Relaxed structures: P-31m Ta2N(0001) on Pm-3m Ti3InN(111)

4 cells of Ta2N(0001) on 3 of Ti3InN(111), with [2-1-10] along [1-21]; the film is strained by −3.1% and −3.1% in the plane and +3.6% along its normal. The learned potential PET-MAD placed the film on the substrate, for up to three pairs of terminations. DFT then relaxed up to 6 Å on each side of the interface, with the rest of the substrate held and the rest of the film rigid, and the same atoms of each slab alone.

The interface (15 In, 51 N, 72 Ta and 45 Ti atoms), relaxed in r2SCAN+rVV10:
183
Lattice="0 10.2353 0 -8.864 -5.1177 0 0 0 40.32" pbc="T T F"
N -8.862 -5.112 7.287
N -5.907 0.005 7.287
N -2.952 5.123 7.287
Ti -7.363 -4.247 8.069
Ti -5.908 -1.728 8.063
Ti -7.411 0.872 8.065
Ti -4.408 0.871 8.069
Ti -1.502 0.872 8.065
Ti -8.863 3.39 8.063
Ti -2.954 3.39 8.063
Ti -4.456 5.99 8.065
Ti -1.454 5.989 8.069
In -8.861 -1.699 8.172
In -2.952 -1.699 8.172
In -5.907 3.419 8.172
N -5.908 -3.406 9.348
N -8.863 1.711 9.348
N -2.953 1.711 9.348
In -8.86 -5.11 10.604
Ti -7.386 -2.553 10.568
Ti -4.428 -2.554 10.558
Ti -8.859 0.003 10.564
In -5.905 0.008 10.604
Ti -2.95 0.003 10.564
Ti -7.383 2.563 10.558
Ti -4.432 2.565 10.568
Ti -1.474 2.564 10.558
Ti -5.905 5.12 10.564
In -2.951 5.125 10.604
Ti -1.477 7.682 10.568
N -2.955 -1.704 11.76
N -5.909 3.414 11.76
N 0 3.414 11.76
In -5.909 -3.412 12.968
Ti -7.387 -0.853 12.968
Ti -4.432 -0.853 12.968
Ti -1.477 -0.853 12.968
Ti -5.909 1.706 12.968
In -2.955 1.706 12.968
Ti 0 1.706 12.968
Ti -7.387 4.265 12.968
Ti -4.432 4.265 12.968
Ti -1.477 4.265 12.968
Ti -2.955 6.824 12.968
In 0 6.824 12.968
N -5.927 0.008 14.191
N -8.848 5.126 14.191
N -2.955 5.095 14.191
Ti -7.47 0.894 15.343
Ti -2.953 3.312 15.338
Ti -7.304 6.01 15.339
Ti -5.899 -1.713 15.367
Ti -4.426 0.838 15.368
Ti -1.486 0.836 15.371
In -5.909 3.407 15.413
In 0 3.405 15.413
Ti -4.426 5.977 15.372
Ti -1.478 5.973 15.363
Ti -0.008 8.519 15.361
In -2.955 8.524 15.495
N -2.956 1.66 16.641
N -5.876 6.837 16.641
N -0.041 6.84 16.64
In -6.093 0.098 17.614
In -2.959 4.902 17.613
In -8.687 5.217 17.613
Ti -7.286 -2.492 17.89
Ti -2.96 0.06 17.936
Ti -4.447 2.426 17.89
Ti -1.472 2.424 17.898
Ti -7.496 2.626 17.892
Ti -5.797 5.167 17.898
Ti -0.12 5.165 17.892
Ti -4.493 7.639 17.937
Ti -1.423 7.636 17.936
N -5.915 3.406 19.026
N -0.005 3.406 19.026
N -5.888 -1.753 19.163
N -4.388 0.845 19.163
N -1.533 0.844 19.165
N -4.46 6.01 19.166
N -1.46 6.009 19.161
N -0.032 8.482 19.161
Ta -7.394 -0.886 20.361
Ta -4.445 -0.854 20.405
Ta -5.892 1.715 20.361
Ta -2.961 1.708 20.442
Ta -0.027 1.717 20.363
Ta -7.392 4.231 20.364
Ta -4.463 4.27 20.363
Ta -1.459 4.273 20.364
Ta -5.922 6.815 20.442
Ta -2.961 6.81 20.403
Ta 0 6.815 20.443
Ta -1.477 9.381 20.402
N -7.372 0.836 21.635
N -2.96 3.43 21.637
N -7.412 5.953 21.637
N -2.961 8.524 21.668
Ta -7.4 -2.557 22.872
Ta -4.453 -2.572 22.885
Ta -5.908 -0.009 22.873
Ta -2.961 0.012 22.885
Ta -7.386 2.56 22.873
Ta -4.448 2.557 22.872
Ta -1.477 2.558 22.872
Ta -5.915 5.105 22.872
Ta -2.96 5.125 22.876
Ta -0.008 5.104 22.873
Ta -1.472 7.665 22.884
Ta -0.017 10.224 22.877
N -5.921 -1.712 24.169
N -4.44 0.854 24.169
N -1.482 0.853 24.168
N -5.916 3.406 24.167
N -0.006 3.408 24.167
N -4.442 5.962 24.168
N -1.479 5.962 24.169
N -0.001 8.523 24.169
Ta -8.863 -3.42 25.448
Ta -7.392 -0.853 25.45
Ta -4.431 -0.861 25.448
Ta -8.863 1.697 25.448
Ta -2.96 1.706 25.45
Ta -7.392 4.265 25.45
Ta -4.431 4.256 25.448
Ta -2.96 6.824 25.45
Ta -5.92 1.697 25.45
Ta -1.488 4.256 25.45
Ta -5.92 6.815 25.45
Ta -1.488 9.374 25.45
N -7.391 0.848 26.705
N -2.959 3.407 26.705
N -7.391 5.966 26.705
N -2.959 8.525 26.705
Ta -7.392 -2.568 27.961
Ta -4.434 -2.56 27.96
Ta -5.919 -0.002 27.961
Ta -2.96 -0.009 27.961
Ta -0.002 -0.001 27.96
Ta -7.392 2.549 27.961
Ta -4.434 2.558 27.96
Ta -1.487 2.557 27.961
Ta -5.919 5.116 27.961
Ta -2.96 5.108 27.961
Ta -0.002 5.116 27.96
Ta -1.487 7.674 27.961
N -5.915 -1.709 29.253
N -4.437 0.85 29.253
N -1.483 0.849 29.253
N -5.915 3.408 29.253
N -0.005 3.409 29.253
N -4.437 5.968 29.253
N -1.483 5.967 29.253
N -0.005 8.526 29.253
Ta -8.852 -3.428 30.533
Ta -4.42 -0.869 30.533
Ta -7.393 -0.842 30.536
Ta -8.852 1.69 30.533
Ta -5.929 1.692 30.533
Ta -2.961 1.717 30.536
Ta -4.42 4.248 30.533
Ta -7.393 4.276 30.536
Ta -1.497 4.251 30.533
Ta -5.929 6.81 30.533
Ta -2.961 6.834 30.536
Ta -1.497 9.368 30.533
N -7.388 -4.265 31.777
N -2.956 -1.706 31.777
N -7.388 0.853 31.777
N -2.956 3.411 31.777
Ta -4.441 -2.561 33.014
Ta -7.387 -2.536 33.004
Ta -5.891 -0.006 33.008
Ta -2.955 0.023 33.004
Ta -0.009 -0.002 33.014
Ta -7.387 2.582 33.004
Ta -4.441 2.557 33.014
Ta -1.459 2.553 33.008
Ta -5.891 5.112 33.008
Ta -2.955 5.141 33.004
Ta -0.009 5.115 33.014
Ta -1.459 7.67 33.008

The strained slab of P-31m Ta2N(0001) alone (36 N and 72 Ta atoms), relaxed in r2SCAN+rVV10:
108
Lattice="0 10.2353 0 -8.864 -5.1177 0 0 0 26.88" pbc="T T F"
N -5.921 -1.711 6.662
N -4.444 0.846 6.662
N -1.489 0.847 6.662
N -5.921 3.406 6.662
N -0.011 3.405 6.662
N -4.444 5.964 6.662
N -1.489 5.965 6.662
N -0.012 8.523 6.662
Ta -5.899 -3.403 7.636
Ta -7.4 -0.883 7.637
Ta -4.464 -0.848 7.636
Ta -1.467 -0.845 7.637
Ta -5.899 1.714 7.637
Ta -2.968 1.675 7.637
Ta -0.032 1.711 7.635
Ta -7.4 4.234 7.637
Ta -4.463 4.27 7.636
Ta -1.467 4.273 7.637
Ta -2.968 6.793 7.637
Ta -0.032 6.829 7.636
N -7.397 -4.271 8.929
N -2.965 -1.712 8.929
N -7.397 0.847 8.929
N -2.965 3.406 8.929
Ta -4.457 -2.572 10.124
Ta -7.397 -2.549 10.124
Ta -5.908 -0.013 10.123
Ta -2.965 0.01 10.124
Ta -0.025 -0.014 10.124
Ta -4.457 2.545 10.125
Ta -1.476 2.546 10.123
Ta -7.397 2.569 10.124
Ta -5.908 5.105 10.123
Ta -2.965 5.128 10.124
Ta -0.025 5.104 10.125
Ta -1.476 7.664 10.123
N -5.92 -1.711 11.424
N -4.443 0.847 11.424
N -1.488 0.847 11.424
N -5.92 3.406 11.424
N -0.011 3.406 11.424
N -4.443 5.964 11.424
N -1.488 5.965 11.424
N -0.011 8.523 11.424
Ta -5.925 -3.421 12.711
Ta -7.397 -0.853 12.71
Ta -4.436 -0.862 12.709
Ta -1.493 -0.862 12.711
Ta -5.925 1.697 12.711
Ta -2.965 1.705 12.71
Ta -0.004 1.696 12.709
Ta -7.397 4.264 12.71
Ta -4.436 4.255 12.709
Ta -1.493 4.255 12.711
Ta -2.965 6.823 12.71
Ta -0.004 6.814 12.709
N -7.396 -4.27 13.966
N -2.964 -1.711 13.966
N -7.396 0.847 13.966
N -2.964 3.406 13.966
Ta -7.397 -2.569 15.222
Ta -4.439 -2.561 15.221
Ta -5.924 -0.003 15.221
Ta -2.965 -0.01 15.222
Ta -0.007 -0.002 15.221
Ta -7.397 2.548 15.222
Ta -4.439 2.557 15.221
Ta -1.492 2.556 15.221
Ta -5.924 5.115 15.221
Ta -2.965 5.107 15.222
Ta -0.007 5.116 15.221
Ta -1.492 7.673 15.221
N -5.92 -1.71 16.513
N -4.442 0.849 16.514
N -1.488 0.848 16.513
N -5.92 3.407 16.513
N -0.01 3.408 16.514
N -4.442 5.967 16.514
N -1.488 5.966 16.513
N -0.01 8.526 16.514
Ta -8.857 -3.429 17.793
Ta -5.934 -3.427 17.794
Ta -4.425 -0.87 17.793
Ta -1.502 -0.868 17.794
Ta -7.398 -0.843 17.797
Ta -8.857 1.689 17.793
Ta -5.934 1.691 17.794
Ta -2.966 1.716 17.797
Ta -4.425 4.248 17.793
Ta -1.502 4.25 17.794
Ta -7.398 4.275 17.797
Ta -2.966 6.834 17.797
N -7.393 -4.266 19.038
N -2.961 -1.707 19.038
N -7.393 0.852 19.038
N -2.961 3.41 19.038
Ta -4.446 -2.562 20.274
Ta -7.392 -2.536 20.265
Ta -5.896 -0.007 20.269
Ta -2.96 0.022 20.265
Ta -0.014 -0.003 20.274
Ta -7.392 2.581 20.265
Ta -4.446 2.556 20.274
Ta -1.464 2.552 20.269
Ta -5.896 5.111 20.269
Ta -2.96 5.14 20.265
Ta -0.014 5.114 20.274
Ta -1.464 7.67 20.269

The interface (15 In, 51 N, 72 Ta and 45 Ti atoms), relaxed in r2SCAN+rVV10:
183
Lattice="0 10.2353 0 -8.864 -5.1177 0 0 0 40.32" pbc="T T F"
In -5.892 -3.4 7.109
In -8.847 1.718 7.109
In -2.938 1.718 7.109
Ti -8.849 -3.458 7.53
Ti -7.327 -0.822 7.522
Ti -4.466 -0.813 7.539
Ti -5.894 1.66 7.53
Ti -7.421 4.305 7.539
Ti -4.372 4.296 7.522
Ti -1.512 4.305 7.539
Ti -2.94 6.777 7.53
Ti -1.418 9.413 7.522
N -5.913 0.007 8.742
N -0.004 0.007 8.742
N -2.959 5.125 8.742
Ti -7.356 -4.241 9.832
Ti -5.904 -1.737 9.836
Ti -7.417 0.878 9.84
Ti -4.402 0.877 9.832
Ti -1.508 0.878 9.84
Ti -8.859 3.38 9.836
Ti -2.95 3.38 9.836
Ti -4.462 5.996 9.84
Ti -1.447 5.994 9.832
In -8.858 -1.697 9.896
In -2.948 -1.697 9.896
In -5.903 3.42 9.896
N -5.91 -3.41 11.081
N -2.955 1.708 11.081
N 0 6.825 11.081
Ti -7.387 -2.559 12.255
Ti -4.432 -2.559 12.255
In -5.909 0 12.255
Ti -2.955 0 12.255
In 0 0 12.255
Ti -7.387 2.559 12.255
Ti -4.432 2.559 12.255
Ti -1.477 2.559 12.255
Ti -5.909 5.118 12.255
In -2.955 5.118 12.255
Ti 0 5.118 12.255
Ti -1.477 7.676 12.255
N -2.959 -1.709 13.46
N -5.912 3.411 13.459
N -0.002 3.413 13.46
Ti -7.389 -0.862 14.666
Ti -4.433 -0.864 14.675
Ti -5.913 1.702 14.664
In -2.957 1.702 14.655
Ti -0.001 1.71 14.67
Ti -7.385 4.258 14.664
Ti -4.436 4.26 14.665
Ti -1.473 4.263 14.675
In -5.911 6.819 14.689
Ti -2.953 6.821 14.665
In -0.002 6.819 14.689
Ti -1.487 9.373 14.67
N -5.922 -0.011 15.848
N -8.863 5.108 15.841
N -2.959 5.12 15.848
In -8.858 -1.707 17.082
Ti -5.924 -1.659 17.128
Ti -7.355 0.812 17.116
Ti -4.473 0.828 17.058
Ti -1.442 0.823 17.07
In -5.928 3.411 17.079
Ti -2.962 3.444 17.061
Ti -8.862 3.451 17.11
Ti -7.426 5.931 17.107
Ti -4.389 5.946 17.116
Ti -1.535 5.945 17.126
In -2.961 8.507 17.081
N -2.965 1.699 18.131
N -5.915 6.814 18.229
N -0.007 6.813 18.229
Ta -2.966 -0.002 19.508
Ta -4.435 2.544 19.51
Ta -1.495 2.544 19.51
Ta -7.389 -2.608 19.55
Ta -4.48 -2.56 19.561
Ta -5.896 0.001 19.56
Ta -0.028 0.001 19.557
Ta -7.401 2.507 19.552
Ta -5.885 5.131 19.552
Ta -2.962 5.081 19.56
Ta -0.037 5.136 19.559
Ta -1.45 7.679 19.552
N -7.41 -0.875 20.793
N -2.962 1.692 20.838
N -7.379 4.243 20.789
N -2.961 6.828 20.794
Ta -5.923 -1.727 22.038
Ta -7.399 0.836 22.043
Ta -4.445 0.831 22.035
Ta -1.475 0.833 22.033
Ta -5.905 3.392 22.049
Ta -2.958 3.407 22.035
Ta -7.385 5.955 22.039
Ta -4.439 5.963 22.043
Ta -1.481 5.966 22.038
Ta 0 8.509 22.038
Ta -2.959 -1.709 22.057
Ta -0.015 3.391 22.056
N -4.445 -0.865 23.325
N -5.917 1.686 23.324
N -0.007 1.685 23.326
N -4.434 4.254 23.324
N -1.489 4.254 23.325
N -5.918 6.808 23.323
N -0.006 6.812 23.323
N -1.478 9.371 23.327
Ta -7.392 -2.582 24.61
Ta -5.905 -0.009 24.614
Ta -2.963 -0.021 24.613
Ta -0.021 -0.006 24.614
Ta -7.39 2.538 24.609
Ta -4.446 2.549 24.605
Ta -1.479 2.549 24.613
Ta -5.909 5.104 24.609
Ta -2.96 5.091 24.613
Ta -0.01 5.106 24.602
Ta -4.443 7.664 24.602
Ta -1.475 7.666 24.61
N -7.398 -0.865 25.843
N -2.966 1.694 25.843
N -7.398 4.253 25.843
N -2.966 6.811 25.843
Ta -5.926 -1.716 27.099
Ta -7.398 0.836 27.099
Ta -4.441 0.844 27.098
Ta -1.494 0.843 27.099
Ta -5.926 3.402 27.099
Ta -2.966 3.395 27.099
Ta -0.009 3.403 27.098
Ta -7.398 5.954 27.099
Ta -4.441 5.962 27.098
Ta -1.494 5.961 27.099
Ta -2.966 8.512 27.099
Ta -0.009 8.521 27.098
N -4.444 -0.863 28.395
N -5.922 1.696 28.395
N -0.012 1.696 28.395
N -4.444 4.255 28.395
N -1.49 4.254 28.395
N -5.922 6.813 28.395
N -0.012 6.814 28.395
N -1.49 9.372 28.395
Ta -7.4 -2.572 29.685
Ta -5.922 -0.012 29.681
Ta -2.968 -0.013 29.685
Ta -7.4 2.546 29.685
Ta -4.444 2.544 29.679
Ta -1.49 2.547 29.681
Ta -5.922 5.105 29.681
Ta -2.968 5.105 29.685
Ta -0.011 5.103 29.679
Ta -4.444 7.662 29.679
Ta -1.49 7.664 29.681
Ta -0.011 10.221 29.679
N -7.396 -0.861 30.891
N -2.964 1.698 30.891
N -7.396 4.257 30.891
N -2.964 6.816 30.891
Ta -7.4 -4.249 32.188
Ta -5.9 -1.722 32.199
Ta -2.968 -1.69 32.188
Ta -4.46 0.84 32.194
Ta -1.468 0.837 32.199
Ta -7.4 0.869 32.188
Ta -5.9 3.396 32.199
Ta -2.968 3.428 32.188
Ta -0.028 3.399 32.194
Ta -4.46 5.958 32.194
Ta -1.468 5.955 32.199
Ta -0.028 8.517 32.194
N -5.923 -3.42 33.2
N -4.441 -0.855 33.202
N -1.491 -0.861 33.2
N -5.923 1.698 33.2
N -0.009 1.704 33.202
N -4.441 4.263 33.202
N -1.491 4.257 33.2
N -0.009 6.822 33.202

The strained slab of P-31m Ta2N(0001) alone (36 N and 72 Ta atoms), relaxed in r2SCAN+rVV10:
108
Lattice="0 10.2353 0 -8.864 -5.1177 0 0 0 26.88" pbc="T T F"
Ta -7.398 -2.663 6.703
Ta -4.495 -2.552 6.684
Ta -2.978 -0.113 6.716
Ta -5.851 0.024 6.697
Ta -0.071 0.014 6.686
Ta -7.39 2.455 6.71
Ta -4.497 2.574 6.679
Ta -1.416 2.575 6.706
Ta -2.95 5.001 6.717
Ta -5.841 5.148 6.715
Ta -0.054 5.128 6.668
Ta -1.403 7.698 6.715
N -7.401 -0.87 7.858
N -2.973 1.687 7.858
N -7.399 4.253 7.857
N -2.964 6.805 7.858
Ta -5.934 -1.715 9.131
Ta -7.405 0.822 9.131
Ta -4.437 0.848 9.138
Ta -1.506 0.844 9.137
Ta -5.936 3.406 9.14
Ta -2.975 3.377 9.138
Ta -0.005 3.407 9.13
Ta -7.404 5.941 9.138
Ta -4.43 5.966 9.138
Ta -1.502 5.961 9.141
Ta -2.97 8.495 9.138
Ta 0.001 8.527 9.138
N -4.451 -0.867 10.405
N -5.93 1.691 10.406
N -0.018 1.695 10.405
N -1.495 4.248 10.406
N -4.449 4.251 10.409
N -5.926 6.811 10.405
N -0.015 6.81 10.407
N -1.494 9.368 10.409
Ta -7.406 -2.577 11.689
Ta -4.458 -2.567 11.688
Ta -5.924 -0.009 11.691
Ta -2.975 -0.019 11.689
Ta -0.026 -0.008 11.688
Ta -7.406 2.54 11.691
Ta -1.492 2.55 11.691
Ta -4.459 2.55 11.689
Ta -5.924 5.109 11.69
Ta -2.974 5.098 11.69
Ta -0.027 5.109 11.689
Ta -1.491 7.667 11.691
N -7.407 -0.865 12.928
N -2.975 1.694 12.928
N -7.407 4.252 12.928
N -2.975 6.811 12.928
Ta -5.935 -1.716 14.184
Ta -7.408 0.836 14.184
Ta -4.451 0.844 14.183
Ta -1.503 0.843 14.184
Ta -5.935 3.402 14.184
Ta -2.976 3.395 14.184
Ta -0.019 3.403 14.183
Ta -7.408 5.953 14.184
Ta -4.451 5.962 14.183
Ta -1.503 5.961 14.184
Ta -2.976 8.512 14.184
Ta -0.019 8.521 14.183
N -5.932 -3.422 15.48
N -4.454 -0.863 15.48
N -1.5 -0.863 15.48
N -5.932 1.696 15.48
N -0.022 1.696 15.48
N -4.454 4.255 15.48
N -1.5 4.254 15.48
N -0.022 6.814 15.48
Ta -7.41 -2.572 16.769
Ta -5.931 -0.012 16.766
Ta -2.978 -0.013 16.769
Ta -7.41 2.546 16.769
Ta -4.453 2.544 16.764
Ta -1.499 2.546 16.766
Ta -5.931 5.105 16.766
Ta -2.978 5.105 16.769
Ta -0.021 5.103 16.764
Ta -4.453 7.662 16.764
Ta -1.499 7.664 16.766
Ta -0.021 10.221 16.764
N -7.406 -0.861 17.976
N -2.974 1.698 17.976
N -7.406 4.257 17.976
N -2.974 6.815 17.976
Ta -7.409 -4.249 19.272
Ta -5.91 -1.722 19.284
Ta -2.977 -1.69 19.272
Ta -4.469 0.84 19.279
Ta -1.478 0.837 19.284
Ta -7.409 0.869 19.272
Ta -5.91 3.396 19.284
Ta -2.977 3.427 19.272
Ta -0.037 3.399 19.279
Ta -4.469 5.958 19.279
Ta -1.478 5.955 19.284
Ta -0.037 8.516 19.279
N -5.933 -3.42 20.285
N -4.451 -0.855 20.287
N -1.501 -0.861 20.285
N -5.933 1.698 20.285
N -0.019 1.704 20.287
N -4.451 4.263 20.287
N -1.501 4.256 20.285
N -0.019 6.821 20.287

The interface (15 In, 51 N, 72 Ta and 45 Ti atoms), relaxed in r2SCAN+rVV10:
183
Lattice="0 10.2353 0 -8.864 -5.1177 0 0 0 40.32" pbc="T T F"
N -8.862 -5.112 6.827
N -5.907 0.005 6.827
N -2.952 5.123 6.827
Ti -7.363 -4.247 7.609
Ti -5.908 -1.728 7.603
Ti -7.411 0.872 7.605
Ti -4.408 0.871 7.609
Ti -1.502 0.872 7.605
Ti -8.863 3.39 7.603
Ti -2.954 3.39 7.603
Ti -4.456 5.99 7.605
Ti -1.454 5.989 7.609
In -8.861 -1.699 7.713
In -2.952 -1.699 7.713
In -5.907 3.419 7.713
N -5.908 -3.406 8.889
N -8.863 1.711 8.889
N -2.953 1.711 8.889
In -8.86 -5.11 10.144
Ti -7.386 -2.553 10.108
Ti -4.428 -2.554 10.098
Ti -8.859 0.003 10.104
In -5.905 0.008 10.144
Ti -2.95 0.003 10.104
Ti -7.383 2.563 10.098
Ti -4.432 2.565 10.108
Ti -1.474 2.564 10.098
Ti -5.905 5.12 10.104
In -2.951 5.125 10.144
Ti -1.477 7.682 10.108
N -2.955 -1.704 11.3
N -5.909 3.414 11.3
N 0 3.414 11.3
In -5.909 -3.412 12.508
Ti -7.387 -0.853 12.508
Ti -4.432 -0.853 12.508
Ti -1.477 -0.853 12.508
Ti -5.909 1.706 12.508
In -2.955 1.706 12.508
Ti 0 1.706 12.508
Ti -7.387 4.265 12.508
Ti -4.432 4.265 12.508
Ti -1.477 4.265 12.508
Ti -2.955 6.824 12.508
In 0 6.824 12.508
N -5.915 -0.005 13.725
N 0 0.003 13.725
N -2.954 5.113 13.724
Ti -5.895 -1.732 14.899
Ti -4.422 0.846 14.891
Ti -1.504 0.844 14.898
Ti -7.391 0.864 14.908
Ti -2.971 3.391 14.901
Ti -7.369 5.954 14.909
Ti -4.437 5.973 14.902
Ti -1.466 5.983 14.892
Ti -0.002 8.512 14.889
In -5.909 3.407 14.975
In -0.001 3.403 14.956
In -2.955 8.522 14.985
N -2.971 1.701 16.133
N -5.908 6.808 16.137
N 0.001 6.822 16.132
In -0.01 0.12 17.25
In -2.849 5.049 17.25
In -6.027 -0.074 17.253
Ti -7.336 -2.582 17.397
Ti -3.014 0.021 17.392
Ti -4.467 2.468 17.389
Ti -1.528 2.505 17.396
Ti -7.451 2.619 17.382
Ti -5.829 5.132 17.395
Ti -0.023 5.159 17.394
Ti -4.436 7.608 17.404
Ti -1.427 7.692 17.393
N -0.01 3.397 18.518
N -4.332 0.885 18.637
N -4.533 6.038 18.649
N -0.022 8.405 18.636
Ta -8.848 -3.402 19.848
Ta -7.424 -0.855 19.846
Ta -4.434 -0.839 19.843
Ta -5.925 1.692 19.787
Ta -1.48 4.228 19.846
Ta -7.396 4.266 19.784
Ta -4.427 4.253 19.785
Ta -2.986 6.817 19.841
Ta -1.473 9.355 19.834
Ta -5.952 -3.418 19.926
Ta -8.857 1.67 19.919
Ta -2.944 1.72 19.919
N -5.918 -1.681 21.121
N -1.46 0.828 21.119
N -5.917 3.405 21.072
N -1.512 5.95 21.117
Ta -5.917 0.016 22.347
Ta -4.443 2.545 22.316
Ta -7.402 2.56 22.317
Ta -8.858 5.101 22.349
Ta -5.911 5.116 22.316
Ta -2.982 5.105 22.346
Ta -4.441 -2.559 22.356
Ta -7.401 -2.549 22.358
Ta -2.96 -0.01 22.353
Ta -1.473 2.551 22.355
Ta -0.02 5.102 22.359
Ta -1.489 7.67 22.352
N -7.399 0.856 23.63
N -4.439 0.853 23.63
N -2.968 3.401 23.629
N -0.01 3.405 23.641
N -7.387 5.965 23.63
N -4.447 5.963 23.63
N -2.962 8.524 23.637
N -0.005 8.519 23.63
Ta -5.918 -3.412 24.91
Ta -7.39 -0.862 24.908
Ta -4.446 -0.862 24.911
Ta -1.486 -0.853 24.91
Ta -5.918 1.706 24.91
Ta -2.958 1.697 24.908
Ta -0.014 1.697 24.911
Ta -7.39 4.256 24.908
Ta -4.446 4.256 24.911
Ta -1.486 4.265 24.91
Ta -2.958 6.814 24.908
Ta -0.014 6.815 24.911
N -5.918 -1.711 26.165
N -1.486 0.848 26.165
N -5.918 3.407 26.165
N -1.486 5.966 26.165
Ta -7.393 -2.561 27.42
Ta -4.446 -2.561 27.421
Ta -5.919 -0.01 27.421
Ta -2.961 -0.002 27.42
Ta -0.014 -0.003 27.421
Ta -1.486 2.549 27.421
Ta -7.393 2.557 27.42
Ta -4.446 2.556 27.421
Ta -5.919 5.108 27.421
Ta -2.961 5.116 27.42
Ta -0.014 5.115 27.421
Ta -1.486 7.667 27.421
N -7.395 -4.268 28.711
N -2.963 -1.709 28.711
N -7.395 0.85 28.711
N -4.442 0.849 28.713
N -2.963 3.408 28.711
N -0.01 3.408 28.713
N -4.442 5.967 28.713
N -0.01 8.526 28.713
Ta -5.92 -3.413 30.006
Ta -7.394 -0.862 30.003
Ta -4.441 -0.861 30.004
Ta -1.488 -0.855 30.006
Ta -5.92 1.704 30.006
Ta -2.962 1.697 30.003
Ta -0.009 1.698 30.004
Ta -7.394 4.256 30.003
Ta -4.441 4.257 30.004
Ta -1.488 4.263 30.006
Ta -2.962 6.814 30.003
Ta -0.009 6.816 30.004
N -5.916 -1.707 31.222
N -1.484 0.852 31.222
N -5.916 3.411 31.222
N -1.484 5.97 31.222
Ta -7.407 -2.571 32.511
Ta -8.857 -0.006 32.511
Ta -5.918 0.019 32.508
Ta -2.974 -0.012 32.511
Ta -7.407 2.547 32.511
Ta -4.425 2.553 32.511
Ta -1.486 2.578 32.508
Ta -8.857 5.112 32.511
Ta -5.918 5.136 32.508
Ta -2.974 5.105 32.511
Ta -4.425 7.671 32.511
Ta -1.486 7.695 32.508
N -7.393 -4.264 33.512
N -2.961 -1.706 33.512
N -7.393 0.853 33.512
N -2.961 3.412 33.512

The strained slab of P-31m Ta2N(0001) alone (36 N and 72 Ta atoms), relaxed in r2SCAN+rVV10:
108
Lattice="0 10.2353 0 -8.864 -5.1177 0 0 0 28" pbc="T T F"
N -8.858 -1.724 6.673
N -4.427 0.835 6.673
N -8.858 3.394 6.673
N -4.426 5.952 6.673
Ta -8.847 -3.391 7.731
Ta -7.435 -0.83 7.737
Ta -4.416 -0.832 7.731
Ta -8.848 1.726 7.73
Ta -5.913 1.654 7.709
Ta -3.002 1.728 7.737
Ta -1.481 4.212 7.71
Ta -7.435 4.287 7.737
Ta -4.415 4.285 7.73
Ta -5.912 6.772 7.709
Ta -3.003 6.846 7.737
Ta -1.481 9.33 7.71
N -5.924 -1.715 8.969
N -1.492 0.844 8.969
N -5.924 3.403 8.969
N -1.492 5.961 8.969
Ta -7.403 -2.567 10.175
Ta -5.915 -0.003 10.179
Ta -2.971 -0.008 10.175
Ta -4.446 2.544 10.174
Ta -7.404 2.551 10.174
Ta -1.484 2.555 10.179
Ta -5.916 5.114 10.178
Ta -2.971 5.11 10.175
Ta -0.014 5.103 10.174
Ta -4.446 7.662 10.175
Ta -1.484 7.673 10.179
Ta -0.014 10.221 10.175
N -7.4 0.844 11.464
N -4.443 0.843 11.461
N -2.968 3.403 11.464
N -0.011 3.402 11.461
N -7.4 5.962 11.464
N -4.443 5.961 11.461
N -2.968 8.52 11.464
N -0.011 8.52 11.461
Ta -5.923 -3.415 12.746
Ta -7.394 -0.865 12.744
Ta -4.451 -0.865 12.747
Ta -1.491 -0.856 12.746
Ta -5.923 1.702 12.746
Ta -2.962 1.693 12.744
Ta -0.019 1.694 12.747
Ta -7.394 4.252 12.744
Ta -4.451 4.252 12.747
Ta -1.491 4.261 12.746
Ta -2.962 6.811 12.744
Ta -0.019 6.811 12.747
N -5.922 -1.714 14.001
N -1.49 0.844 14.001
N -5.922 3.403 14.001
N -1.49 5.962 14.001
Ta -7.397 -2.564 15.256
Ta -4.45 -2.565 15.257
Ta -5.923 -0.013 15.257
Ta -2.965 -0.005 15.256
Ta -0.018 -0.006 15.257
Ta -1.491 2.545 15.257
Ta -7.397 2.554 15.256
Ta -4.45 2.553 15.257
Ta -5.923 5.104 15.257
Ta -2.965 5.112 15.256
Ta -0.018 5.112 15.257
Ta -1.491 7.663 15.257
N -7.4 -4.272 16.547
N -2.968 -1.713 16.547
N -7.4 0.846 16.547
N -4.446 0.846 16.549
N -2.968 3.405 16.547
N -0.014 3.405 16.549
N -4.446 5.964 16.549
N -0.014 8.522 16.549
Ta -5.924 -3.417 17.842
Ta -7.398 -0.866 17.839
Ta -4.446 -0.864 17.84
Ta -1.492 -0.858 17.842
Ta -5.924 1.701 17.842
Ta -2.966 1.693 17.839
Ta -0.014 1.694 17.84
Ta -7.398 4.252 17.839
Ta -4.446 4.253 17.84
Ta -1.492 4.26 17.842
Ta -2.966 6.811 17.839
Ta -0.014 6.812 17.84
N -5.92 -1.71 19.058
N -1.488 0.848 19.058
N -5.92 3.407 19.058
N -1.488 5.966 19.058
Ta -7.411 -2.575 20.347
Ta -8.861 -0.009 20.347
Ta -5.922 0.015 20.344
Ta -2.979 -0.016 20.347
Ta -7.411 2.543 20.347
Ta -4.429 2.55 20.347
Ta -1.49 2.574 20.344
Ta -8.861 5.109 20.347
Ta -5.922 5.133 20.344
Ta -2.979 5.102 20.347
Ta -4.429 7.667 20.347
Ta -1.49 7.692 20.344
N -7.397 -4.268 21.348
N -2.965 -1.709 21.348
N -7.397 0.85 21.348
N -2.965 3.408 21.348
